Relaxed crystal structures

NaTlTe2 (P-6m2), relaxed in r2SCAN+rVV10:
{"group": "P-6m2", "cell": {"a": 4.962, "c": 6.57}, "sites": [["Na", "1a", 0, 0, 0], ["Tl", "1d", "1/3", "2/3", 0.5], ["Te", "2i", "2/3", "1/3", 0.2181]]}

NaMo3Te3 (P63/m), relaxed in r2SCAN+rVV10:
{"group": "P6_3/m", "cell": {"a": 9.266, "c": 4.585}, "sites": [["Na", "2c", "1/3", "2/3", 0.25], ["Mo", "6h", 0.0435, 0.1817, 0.25], ["Te", "6h", 0.3874, 0.298, 0.25]]}

NaIn2Te4 (I422), relaxed in r2SCAN+rVV10:
{"group": "I422", "cell": {"a": 8.073, "c": 7.263}, "sites": [["Na", "2a", 0, 0, 0], ["In", "4c", 0, 0.5, 0], ["Te", "8j", 0.1884, 0.6884, 0.25]]}

NaZr3Te3 (P63/m), relaxed in r2SCAN+rVV10:
{"group": "P6_3/m", "cell": {"a": 9.545, "c": 5.13}, "sites": [["Na", "2c", "1/3", "2/3", 0.25], ["Zr", "6h", 0.0471, 0.2148, 0.25], ["Te", "6h", 0.397, 0.3113, 0.25]]}

NaTl3Te4 (I422), relaxed in r2SCAN+rVV10:
{"group": "I422", "cell": {"a": 8.372, "c": 7.305}, "sites": [["Na", "2a", 0, 0, 0], ["Tl", "2b", 0, 0, 0.5], ["Tl", "4c", 0, 0.5, 0], ["Te", "8j", 0.1905, 0.6905, 0.25]]}

Na4Tl15Te20 (I4), relaxed in r2SCAN+rVV10:
{"group": "I4", "cell": {"a": 18.634, "c": 7.326}, "sites": [["Na", "8c", 0.3982, 0.8009, 0], ["Tl", "2a", 0, 0, 0.4994], ["Tl", "8c", 0.3999, 0.7992, 0.5002], ["Tl", "8c", 0.1948, 0.9029, 0.0003], ["Tl", "8c", 0.2021, 0.8992, 0.5003], ["Tl", "4b", 0, 0.5, 0.0005], ["Te", "8c", 0.2135, 0.2387, 0.2447], ["Te", "8c", 0.6147, 0.0381, 0.2502], ["Te", "8c", 0.0161, 0.8361, 0.2586], ["Te", "8c", 0.4143, 0.6401, 0.2422], ["Te", "8c", 0.8144, 0.4377, 0.2559]]}

NaPd3Te2 (P6/mmm), relaxed in r2SCAN+rVV10:
{"group": "P6/mmm", "cell": {"a": 6.054, "c": 4.165}, "sites": [["Na", "1a", 0, 0, 0], ["Pd", "3g", 0.5, 0, 0.5], ["Te", "2c", "1/3", "2/3", 0]]}

Na4Tl15Te20 (I4), relaxed in r2SCAN:
{"group": "I4", "cell": {"a": 18.929, "c": 7.391}, "sites": [["Na", "8c", 0.3969, 0.8009, 0], ["Tl", "2a", 0, 0, 0.4996], ["Tl", "8c", 0.4002, 0.799, 0.5005], ["Tl", "8c", 0.195, 0.9029, 0.0012], ["Tl", "8c", 0.2029, 0.8991, 0.5012], ["Tl", "4b", 0, 0.5, 0.0003], ["Te", "8c", 0.2116, 0.2381, 0.2452], ["Te", "8c", 0.6125, 0.0376, 0.25], ["Te", "8c", 0.0141, 0.8345, 0.2603], ["Te", "8c", 0.4116, 0.6399, 0.242], ["Te", "8c", 0.8127, 0.437, 0.2574]]}

Na3In4Te8 (P422), relaxed in r2SCAN+rVV10:
{"group": "P422", "cell": {"a": 8.179, "c": 7.228}, "sites": [["Na", "1a", 0, 0, 0], ["Na", "1b", 0, 0, 0.5], ["Na", "1d", 0.5, 0.5, 0.5], ["In", "2e", 0.5, 0, 0], ["In", "2f", 0.5, 0, 0.5], ["Te", "8p", 0.1865, 0.6876, 0.2507]]}

Na4Tl15Te20 (C2), relaxed in r2SCAN+rVV10:
{"group": "I112", "cell": {"a": 18.737, "b": 18.608, "c": 7.303, "gamma": 90.65}, "sites": [["Na", "4c", 0.3972, 0.7982, -0.0003], ["Na", "4c", 0.398, 0.7982, 0.5], ["Tl", "2a", 0, 0, 0.5016], ["Tl", "4c", 0.1995, 0.4008, 0.0007], ["Tl", "4c", 0.1999, 0.4014, 0.5007], ["Tl", "4c", 0.1964, 0.9001, -0.0007], ["Tl", "4c", 0.0976, 0.197, 0.0019], ["Tl", "4c", 0.1995, 0.8989, 0.4995], ["Tl", "4c", 0.0994, 0.1998, 0.5014], ["Tl", "2b", 0, 0.5, 0.0015], ["Tl", "2b", 0.5, 0, 0.0011], ["Te", "4c", 0.2133, 0.2385, 0.2492], ["Te", "4c", 0.7624, 0.2147, 0.2472], ["Te", "4c", 0.6132, 0.0424, 0.2512], ["Te", "4c", 0.9656, 0.6155, 0.2512], ["Te", "4c", 0.0165, 0.8357, 0.2542], ["Te", "4c", 0.1618, 0.014, 0.2515], ["Te", "4c", 0.414, 0.6431, 0.2468], ["Te", "4c", 0.363, 0.4151, 0.2499], ["Te", "4c", 0.8144, 0.4351, 0.252], ["Te", "4c", 0.5602, 0.8134, 0.2533]]}

Na4Tl15Te20 (P4), relaxed in r2SCAN+rVV10:
{"group": "P4", "cell": {"a": 18.622, "c": 7.326}, "sites": [["Na", "4d", 0.3966, 0.8035, 0], ["Na", "4d", 0.9004, 0.2985, 0.5005], ["Tl", "1b", 0.5, 0.5, 0.0002], ["Tl", "1b", 0.5, 0.5, 0.4996], ["Tl", "4d", 0.3985, 0.802, 0.5005], ["Tl", "4d", 0.9015, 0.2958, 0.0007], ["Tl", "4d", 0.1929, 0.9038, 0.0005], ["Tl", "4d", 0.6994, 0.4007, 0.5002], ["Tl", "4d", 0.1989, 0.9007, 0.5004], ["Tl", "4d", 0.7033, 0.3987, 0.0001], ["Tl", "2c", 0, 0.5, 0.0006], ["Tl", "2c", 0, 0.5, 0.5005], ["Te", "4d", 0.2125, 0.238, 0.2461], ["Te", "4d", 0.7151, 0.7396, 0.747], ["Te", "4d", 0.6152, 0.0376, 0.2503], ["Te", "4d", 0.1145, 0.5382, 0.7505], ["Te", "4d", 0.0161, 0.84, 0.2584], ["Te", "4d", 0.5153, 0.3352, 0.7558], ["Te", "4d", 0.4128, 0.6408, 0.2447], ["Te", "4d", 0.9168, 0.1372, 0.7426], ["Te", "4d", 0.8158, 0.4379, 0.2534], ["Te", "4d", 0.3128, 0.9379, 0.7547]]}
